Relaxed crystal structures

TiMoSi2 (P4/nmm), relaxed in r2SCAN:
{"group": "P4/nmm", "origin": 2, "cell": {"a": 3.289, "c": 10.602}, "sites": [["Ti", "2c", 0.25, 0.25, 0.1867], ["Mo", "2c", 0.25, 0.25, 0.6795], ["Si", "2c", 0.25, 0.25, 0.4358], ["Si", "2c", 0.25, 0.25, 0.938]]}

TiMoSi2 (Pmc21), relaxed in r2SCAN:
{"group": "Pmc2_1", "cell": {"a": 3.846, "b": 4.863, "c": 6.126}, "sites": [["Ti", "2a", 0, 0.8856, 0.179], ["Mo", "2b", 0.5, 0.6167, 0.8269], ["Si", "2a", 0, 0.3934, 0.0476], ["Si", "2b", 0.5, 0.1087, 0.9588]]}

TiMoSi2 (Pbam), relaxed in r2SCAN:
{"group": "Pbam", "cell": {"a": 9.069, "b": 9.871, "c": 8.031}, "sites": [["Ti", "8i", 0.3338, 0.046, 0.2448], ["Ti", "4g", 0.3332, 0.3248, 0], ["Mo", "8i", 0.0829, 0.2549, 0.2517], ["Mo", "4e", 0, 0, 0.2301], ["Si", "8i", 0.3295, 0.3206, 0.3511], ["Si", "4g", 0.1525, 0.1081, 0], ["Si", "4g", 0.0388, 0.3847, 0], ["Si", "4h", 0.1309, 0.0701, 0.5], ["Si", "4h", 0.0372, 0.3878, 0.5]]}

TiMoSi2 (P21), relaxed in r2SCAN:
{"group": "P2_1", "cell": {"a": 4.884, "b": 4.921, "c": 4.867, "beta": 89.38}, "sites": [["Ti", "2a", 0.1532, 0.136, 0.8932], ["Mo", "2a", 0.3632, 0.8586, 0.3794], ["Si", "2a", 0.8515, 0.8445, 0.5926], ["Si", "2a", 0.6646, 0.1488, 0.1056]]}

TiMoSi2 (P4/mbm), relaxed in r2SCAN:
{"group": "P4/mbm", "cell": {"a": 6.473, "c": 27.477}, "sites": [["Ti", "4g", 0.1716, 0.6716, 0], ["Ti", "8k", 0.1714, 0.6714, 0.1267], ["Ti", "8k", 0.1707, 0.6707, 0.2518], ["Mo", "4e", 0, 0, 0.0644], ["Mo", "4e", 0, 0, 0.1943], ["Si", "8k", 0.3712, 0.8712, 0.0635], ["Si", "8k", 0.3716, 0.8716, 0.1899], ["Si", "4e", 0, 0, 0.3043], ["Si", "4f", 0, 0.5, 0.3197], ["Mo", "8k", 0.2478, 0.7478, 0.3579], ["Si", "4e", 0, 0, 0.4039], ["Si", "4f", 0, 0.5, 0.4069], ["Si", "8k", 0.2502, 0.7502, 0.4528], ["Mo", "2b", 0, 0, 0.5], ["Mo", "2c", 0, 0.5, 0.5]]}

TiMoSi2 (Pmc21), relaxed in r2SCAN:
{"group": "Pmc2_1", "cell": {"a": 3.347, "b": 47.346, "c": 6.487}, "sites": [["Ti", "2a", 0, 0.0113, 0.171], ["Si", "2b", 0.5, 0.0169, 0.8679], ["Mo", "2b", 0.5, 0.0349, 0.4945], ["Si", "2b", 0.5, 0.0528, 0.1211], ["Ti", "2a", 0, 0.0584, 0.8182], ["Ti", "2a", 0, 0.081, 0.3181], ["Si", "2b", 0.5, 0.0866, 0.6212], ["Mo", "2b", 0.5, 0.1046, -0.0055], ["Si", "2b", 0.5, 0.1225, 0.3677], ["Ti", "2a", 0, 0.1282, 0.6708], ["Ti", "2a", 0, 0.1506, 0.1703], ["Si", "2b", 0.5, 0.1565, 0.8682], ["Mo", "2b", 0.5, 0.1741, 0.4956], ["Si", "2b", 0.5, 0.1921, 0.1222], ["Ti", "2a", 0, 0.1983, 0.8223], ["Ti", "2a", 0, 0.2191, 0.3253], ["Si", "2b", 0.5, 0.2261, 0.6245], ["Mo", "2b", 0.5, 0.2443, -0.0079], ["Si", "2b", 0.5, 0.2598, 0.3655], ["Ti", "2a", 0, 0.2683, 0.6654], ["Ti", "2a", 0, 0.2873, 0.1646], ["Si", "2b", 0.5, 0.2979, 0.8808], ["Si", "2b", 0.5, 0.3087, 0.5125], ["Mo", "2a", 0, 0.3383, 0.3178], ["Mo", "2a", 0, 0.3355, 0.8037], ["Si", "2b", 0.5, 0.3632, 0.5593], ["Si", "2b", 0.5, 0.3615, 1.0568], ["Si", "2a", 0, 0.3916, 0.302], ["Si", "2a", 0, 0.3909, 0.8099], ["Mo", "2b", 0.5, 0.4181, 0.5579], ["Mo", "2b", 0.5, 0.4181, 1.0556], ["Si", "2a", 0, 0.445, 0.3069], ["Si", "2a", 0, 0.445, 0.8059], ["Si", "2b", 0.5, 0.4731, 0.5569], ["Si", "2b", 0.5, 0.473, 1.0564], ["Mo", "2a", 0, 0.5, 0.3068]]}

TiMoSi2 (Pmc21), relaxed in r2SCAN:
{"group": "Pmc2_1", "cell": {"a": 3.335, "b": 42.081, "c": 6.504}, "sites": [["Ti", "2a", 0, 0.0128, 0.173], ["Si", "2b", 0.5, 0.0191, 0.87], ["Mo", "2b", 0.5, 0.0392, 0.4964], ["Si", "2b", 0.5, 0.0594, 0.1232], ["Ti", "2a", 0, 0.0658, 0.8201], ["Ti", "2a", 0, 0.0913, 0.3201], ["Si", "2b", 0.5, 0.0976, 0.6228], ["Mo", "2b", 0.5, 0.1177, 0.9963], ["Si", "2b", 0.5, 0.1379, 0.3694], ["Ti", "2a", 0, 0.1443, 0.672], ["Ti", "2a", 0, 0.1695, 0.171], ["Si", "2b", 0.5, 0.1759, 0.8698], ["Mo", "2b", 0.5, 0.1964, 0.4972], ["Si", "2b", 0.5, 0.2162, 0.1223], ["Ti", "2a", 0, 0.2225, 0.8184], ["Ti", "2a", 0, 0.2465, 0.326], ["Si", "2b", 0.5, 0.2562, 0.6292], ["Mo", "2b", 0.5, 0.274, 0.9916], ["Si", "2b", 0.5, 0.292, 0.3703], ["Ti", "2a", 0, 0.3077, 0.6666], ["Mo", "2a", 0, 0.319, 0.1583], ["Si", "2b", 0.5, 0.3438, 0.9011], ["Si", "2b", 0.5, 0.3475, 0.4202], ["Si", "2a", 0, 0.3768, 0.6671], ["Si", "2a", 0, 0.3784, 0.1595], ["Mo", "2b", 0.5, 0.408, 0.4161], ["Mo", "2b", 0.5, 0.4078, 0.91], ["Si", "2a", 0, 0.4382, 0.6629], ["Si", "2a", 0, 0.4382, 0.1629], ["Si", "2b", 0.5, 0.4699, 0.4127], ["Si", "2b", 0.5, 0.4697, 0.9131], ["Mo", "2a", 0, 0.5001, 0.1629]]}

TiMoSi2 (Pmc21), no spin, relaxed in r2SCAN:
{"group": "Pmc2_1", "cell": {"a": 3.322, "b": 42.068, "c": 6.519}, "sites": [["Ti", "2a", 0, 0.0126, 0.1736], ["Si", "2b", 0.5, 0.0191, 0.8713], ["Mo", "2b", 0.5, 0.0392, 0.4981], ["Si", "2b", 0.5, 0.0594, 0.125], ["Ti", "2a", 0, 0.066, 0.8227], ["Ti", "2a", 0, 0.0911, 0.3224], ["Si", "2b", 0.5, 0.0976, 0.6242], ["Mo", "2b", 0.5, 0.1177, 0.9975], ["Si", "2b", 0.5, 0.1379, 0.3708], ["Ti", "2a", 0, 0.1444, 0.6738], ["Ti", "2a", 0, 0.1695, 0.173], ["Si", "2b", 0.5, 0.1762, 0.8717], ["Mo", "2b", 0.5, 0.1962, 0.4969], ["Si", "2b", 0.5, 0.217, 0.1208], ["Ti", "2a", 0, 0.2226, 0.8167], ["Ti", "2a", 0, 0.2466, 0.3304], ["Si", "2b", 0.5, 0.2562, 0.6275], ["Ti", "2b", 0.5, 0.2762, 0.9885], ["Si", "2b", 0.5, 0.292, 0.3669], ["Mo", "2a", 0, 0.3108, 0.6529], ["Mo", "2a", 0, 0.3195, 0.158], ["Si", "2b", 0.5, 0.3436, 0.8958], ["Si", "2b", 0.5, 0.3478, 0.4115], ["Si", "2a", 0, 0.3767, 0.66], ["Si", "2a", 0, 0.3786, 0.151], ["Mo", "2b", 0.5, 0.408, 0.4095], ["Mo", "2b", 0.5, 0.4076, 0.9021], ["Si", "2a", 0, 0.4382, 0.6554], ["Si", "2a", 0, 0.4381, 0.1556], ["Si", "2b", 0.5, 0.4699, 0.4056], ["Si", "2b", 0.5, 0.4696, 0.9056], ["Mo", "2a", 0, 0.5, 0.1556]]}

TiMoSi2 (Cm), relaxed in r2SCAN:
{"group": "Cm", "cell": {"a": 105.156, "b": 3.326, "c": 6.511, "beta": 91.77}, "sites": [["Ti", "2a", 0.005, 0, 0.3255], ["Ti", "2a", -0.0052, 0, 0.8204], ["Si", "2a", 0.0076, 0.5, 0.6298], ["Si", "2a", -0.0077, 0.5, 0.1221], ["Mo", "2a", 0.0156, 0.5, 0.0073], ["Mo", "2a", -0.0158, 0.5, 0.4916], ["Si", "2a", 0.0237, 0.5, 0.3847], ["Si", "2a", -0.0239, 0.5, 0.8609], ["Ti", "2a", 0.0263, 0, 0.6889], ["Ti", "2a", -0.0265, 0, 0.1625], ["Ti", "2a", 0.0364, 0, 0.1941], ["Ti", "2a", -0.0366, 0, 0.6575], ["Si", "2a", 0.039, 0.5, 0.8927], ["Si", "2a", -0.0392, 0.5, 0.3535], ["Mo", "2a", 0.0471, 0.5, 0.5232], ["Mo", "2a", -0.0472, 0.5, 0.976], ["Si", "2a", 0.0551, 0.5, 0.1542], ["Si", "2a", -0.0553, 0.5, 0.5989], ["Ti", "2a", 0.0578, 0, 0.8529], ["Ti", "2a", -0.0579, 0, 0.295], ["Ti", "2a", 0.0679, 0, 0.3577], ["Ti", "2a", -0.068, 0, 0.7896], ["Si", "2a", 0.0704, 0.5, 0.6611], ["Si", "2a", -0.0706, 0.5, 0.0905], ["Mo", "2a", 0.0785, 0.5, 0.0386], ["Mo", "2a", -0.0787, 0.5, 0.4599], ["Si", "2a", 0.0865, 0.5, 0.4159], ["Si", "2a", -0.0867, 0.5, 0.8292], ["Ti", "2a", 0.0892, 0, 0.7203], ["Ti", "2a", -0.0893, 0, 0.131], ["Ti", "2a", 0.0992, 0, 0.2245], ["Ti", "2a", -0.0994, 0, 0.6251], ["Si", "2a", 0.1019, 0.5, 0.9243], ["Si", "2a", -0.1021, 0.5, 0.3222], ["Mo", "2a", 0.1099, 0.5, 0.5535], ["Mo", "2a", -0.1101, 0.5, 0.9434], ["Si", "2a", 0.1182, 0.5, 0.1816], ["Si", "2a", -0.1184, 0.5, 0.5632], ["Ti", "2a", 0.1205, 0, 0.8786], ["Ti", "2a", -0.1206, 0, 0.258], ["Ti", "2a", 0.1301, 0, 0.3971], ["Ti", "2a", -0.1303, 0, 0.7668], ["Si", "2a", 0.1339, 0.5, 0.6962], ["Si", "2a", -0.1341, 0.5, 0.062], ["Ti", "2a", 0.1419, 0.5, 0.0611], ["Ti", "2a", -0.1421, 0.5, 0.419], ["Si", "2a", 0.1482, 0.5, 0.4429], ["Si", "2a", -0.1484, 0.5, 0.7945], ["Mo", "2a", 0.1557, 0, 0.7329], ["Mo", "2a", -0.1559, 0, 0.0769], ["Mo", "2a", 0.1592, 0, 0.2395], ["Mo", "2a", -0.1594, 0, 0.5801], ["Si", "2a", 0.1689, 0.5, 0.9821], ["Si", "2a", -0.1691, 0.5, 0.313], ["Si", "2a", 0.1706, 0.5, 0.4987], ["Si", "2a", -0.1708, 0.5, 0.8279], ["Si", "2a", 0.1821, 0, 0.7529], ["Si", "2a", -0.1823, 0, 0.0706], ["Si", "2a", 0.1829, 0, 0.2444], ["Si", "2a", -0.1831, 0, 0.5613], ["Mo", "2a", 0.1946, 0.5, 0.5087], ["Mo", "2a", -0.1948, 0.5, 0.8139], ["Mo", "2a", 0.1945, 0.5, 1.0013], ["Mo", "2a", -0.1947, 0.5, 0.3066], ["Si", "2a", 0.2068, 0, 0.7607], ["Si", "2a", 0.2067, 0, 0.2608], ["Si", "2a", -0.207, 0, 0.0538], ["Si", "2a", -0.2069, 0, 0.5539], ["Si", "2a", 0.2194, 0.5, 0.5173], ["Si", "2a", 0.2193, 0.5, 0.0171], ["Si", "2a", -0.2196, 0.5, 0.7978], ["Si", "2a", -0.2195, 0.5, 0.2976], ["Mo", "2a", 0.2315, 0, 0.2732], ["Mo", "2a", 0.2315, 0, 0.7733], ["Mo", "2a", -0.2316, 0, 0.5415], ["Mo", "2a", -0.2316, 0, 0.0418], ["Si", "2a", 0.2436, 0.5, 0.5293], ["Si", "2a", 0.2436, 0.5, 0.0292], ["Si", "2a", -0.2438, 0.5, 0.7857], ["Si", "2a", -0.2438, 0.5, 0.2855]]}

TiMoSi2 (P21/m), relaxed in r2SCAN:
{"group": "P2_1/m", "cell": {"a": 6.155, "b": 3.837, "c": 4.868, "beta": 88.84}, "sites": [["Mo", "2e", 0.181, 0.25, 0.1387], ["Ti", "2e", 0.672, 0.25, 0.3661], ["Si", "2e", 0.0408, 0.25, 0.6507], ["Si", "2e", 0.549, 0.25, 0.8583]]}

TiMoSi2 (Cm), no spin, relaxed in r2SCAN:
{"group": "Cm", "cell": {"a": 105.926, "b": 3.303, "c": 6.572, "beta": 91.75}, "sites": [["Mo", "2a", 0.005, 0, 0.3255], ["Mo", "2a", -0.0076, 0, 0.8193], ["Si", "2a", 0.0059, 0.5, 0.6299], ["Si", "2a", -0.0085, 0.5, 0.1229], ["Ti", "2a", 0.0145, 0.5, 0.0087], ["Ti", "2a", -0.0171, 0.5, 0.4932], ["Si", "2a", 0.0231, 0.5, 0.3872], ["Si", "2a", -0.0257, 0.5, 0.8632], ["Mo", "2a", 0.024, 0, 0.6919], ["Mo", "2a", -0.0266, 0, 0.167], ["Mo", "2a", 0.0366, 0, 0.1972], ["Mo", "2a", -0.0392, 0, 0.6599], ["Si", "2a", 0.0375, 0.5, 0.8944], ["Si", "2a", -0.0401, 0.5, 0.3564], ["Ti", "2a", 0.0461, 0.5, 0.5244], ["Ti", "2a", -0.0487, 0.5, 0.9779], ["Si", "2a", 0.0548, 0.5, 0.1539], ["Si", "2a", -0.0573, 0.5, 0.5989], ["Mo", "2a", 0.0556, 0, 0.8479], ["Mo", "2a", -0.0582, 0, 0.292], ["Mo", "2a", 0.0682, 0, 0.3588], ["Mo", "2a", -0.0708, 0, 0.7909], ["Si", "2a", 0.0692, 0.5, 0.6616], ["Si", "2a", -0.0717, 0.5, 0.0926], ["Ti", "2a", 0.0776, 0.5, 0.0401], ["Ti", "2a", -0.0802, 0.5, 0.4627], ["Si", "2a", 0.0863, 0.5, 0.4183], ["Si", "2a", -0.0889, 0.5, 0.8324], ["Mo", "2a", 0.0874, 0, 0.7232], ["Mo", "2a", -0.09, 0, 0.1361], ["Mo", "2a", 0.0997, 0, 0.2297], ["Mo", "2a", -0.1022, 0, 0.6309], ["Si", "2a", 0.1005, 0.5, 0.9297], ["Si", "2a", -0.1031, 0.5, 0.3299], ["Ti", "2a", 0.1094, 0.5, 0.5577], ["Ti", "2a", -0.112, 0.5, 0.9492], ["Si", "2a", 0.1183, 0.5, 0.1829], ["Si", "2a", -0.1208, 0.5, 0.5658], ["Mo", "2a", 0.1181, 0, 0.8767], ["Mo", "2a", -0.1207, 0, 0.2596], ["Mo", "2a", 0.1298, 0, 0.4173], ["Mo", "2a", -0.1324, 0, 0.7886], ["Si", "2a", 0.1327, 0.5, 0.712], ["Si", "2a", -0.1353, 0.5, 0.0805], ["Mo", "2a", 0.1408, 0.5, 0.0764], ["Mo", "2a", -0.1433, 0.5, 0.4368], ["Si", "2a", 0.1479, 0.5, 0.4471], ["Si", "2a", -0.1505, 0.5, 0.8005], ["Ti", "2a", 0.1515, 0, 0.7548], ["Ti", "2a", -0.1541, 0, 0.1039], ["Ti", "2a", 0.1612, 0, 0.2608], ["Ti", "2a", -0.1637, 0, 0.6006], ["Si", "2a", 0.164, 0.5, 0.9762], ["Si", "2a", -0.1665, 0.5, 0.3138], ["Si", "2a", 0.1688, 0.5, 0.5818], ["Si", "2a", -0.1714, 0.5, 0.9135], ["Si", "2a", 0.1794, 0, 0.8751], ["Si", "2a", -0.1819, 0, 0.1938], ["Si", "2a", 0.1829, 0, 0.4265], ["Si", "2a", -0.1855, 0, 0.7428], ["Ti", "2a", 0.1928, 0.5, 0.6694], ["Ti", "2a", -0.1954, 0.5, 0.9755], ["Ti", "2a", 0.1894, 0.5, 1.1487], ["Ti", "2a", -0.1919, 0.5, 0.4585], ["Si", "2a", 0.2044, 0, 0.9297], ["Si", "2a", 0.2052, 0, 0.4043], ["Si", "2a", -0.2069, 0, 0.2251], ["Si", "2a", -0.2078, 0, 0.6978], ["Si", "2a", 0.2174, 0.5, 0.6624], ["Si", "2a", 0.2166, 0.5, 0.1683], ["Si", "2a", -0.22, 0.5, 0.943], ["Si", "2a", -0.2191, 0.5, 0.4508], ["Ti", "2a", 0.2298, 0, 0.4233], ["Ti", "2a", 0.2295, 0, 0.9255], ["Ti", "2a", -0.2324, 0, 0.6923], ["Ti", "2a", -0.232, 0, 0.1942], ["Si", "2a", 0.2425, 0.5, 0.6823], ["Si", "2a", 0.2426, 0.5, 0.1809], ["Si", "2a", -0.2452, 0.5, 0.9383], ["Si", "2a", -0.2451, 0.5, 0.4363]]}

TiMoSi2 (Pnma), relaxed in r2SCAN:
{"group": "Pnma", "cell": {"a": 6.552, "b": 3.393, "c": 20.591}, "sites": [["Ti", "4c", 0.7214, 0.25, 0.2259], ["Si", "4c", 0.0247, 0.75, 0.2102], ["Mo", "4c", 0.3959, 0.75, 0.1702], ["Si", "4c", 0.764, 0.75, 0.1339], ["Ti", "4c", 0.0669, 0.25, 0.1101], ["Mo", "4c", 0.5856, 0.25, 0.0648], ["Si", "4c", 0.2951, 0.75, 0.051], ["Si", "4c", 0.8692, 0.75, 0.022]]}

TiMoSi2 (Pnma), no spin, relaxed in r2SCAN:
{"group": "Pnma", "cell": {"a": 6.706, "b": 3.368, "c": 20.273}, "sites": [["Ti", "4c", 0.7571, 0.25, 0.2308], ["Si", "4c", 0.0444, 0.75, 0.2089], ["Mo", "4c", 0.4103, 0.75, 0.17], ["Si", "4c", 0.7705, 0.75, 0.1356], ["Mo", "4c", 0.0594, 0.25, 0.106], ["Ti", "4c", 0.5823, 0.25, 0.0679], ["Si", "4c", 0.2919, 0.75, 0.0518], ["Si", "4c", 0.8624, 0.75, 0.0213]]}

TiMoSi2 (Pnma), relaxed in r2SCAN:
{"group": "Pnma", "cell": {"a": 20.039, "b": 3.399, "c": 10.19}, "sites": [["Ti", "4c", 0.0419, 0.25, 0.1224], ["Ti", "4c", 0.1888, 0.25, 0.9629], ["Ti", "4c", 0.2019, 0.25, 0.3049], ["Mo", "4c", 0.0699, 0.25, 0.7651], ["Mo", "4c", 0.2221, 0.25, 0.6381], ["Mo", "4c", 0.4252, 0.25, 0.8545], ["Si", "4c", 0.1038, 0.25, 0.5271], ["Si", "4c", 0.3149, 0.25, 0.9804], ["Si", "4c", 0.3344, 0.25, 0.2773], ["Si", "4c", 0.3526, 0.25, 0.6442], ["Si", "4c", 0.4164, 0.25, 0.4491], ["Si", "4c", 0.4825, 0.25, 0.103]]}
